Relaxed crystal structures

Mg2Al2Po5 (P-3m1), relaxed in r2SCAN+rVV10:
{"group": "P-3m1", "cell": {"a": 4.35, "c": 17.881}, "sites": [["Mg", "2d", "1/3", "2/3", 0.0996], ["Al", "2d", "1/3", "2/3", 0.6686], ["Po", "1a", 0, 0, 0], ["Po", "2d", "1/3", "2/3", 0.4017], ["Po", "2d", "1/3", "2/3", 0.8149]]}

MgAl2Po4 (P-3m1), relaxed in r2SCAN+rVV10:
{"group": "P-3m1", "cell": {"a": 4.356, "c": 14.391}, "sites": [["Mg", "1a", 0, 0, 0], ["Al", "2d", "1/3", "2/3", 0.7097], ["Po", "2d", "1/3", "2/3", 0.3775], ["Po", "2d", "1/3", "2/3", 0.8914]]}

AuBr (P42/ncm), relaxed in r2SCAN+rVV10:
{"group": "P4_2/ncm", "origin": 2, "cell": {"a": 4.168, "c": 12.591}, "sites": [["Au", "4c", 0, 0, 0.5], ["Br", "4e", 0.25, 0.25, 0.1582]]}

MgAl2Po4 (I-4), relaxed in r2SCAN+rVV10:
{"group": "I-4", "cell": {"a": 6.338, "c": 12.163}, "sites": [["Mg", "2a", 0, 0, 0], ["Al", "2b", 0, 0, 0.5], ["Al", "2c", 0, 0.5, 0.25], ["Po", "8g", 0.2242, 0.2542, 0.6384]]}
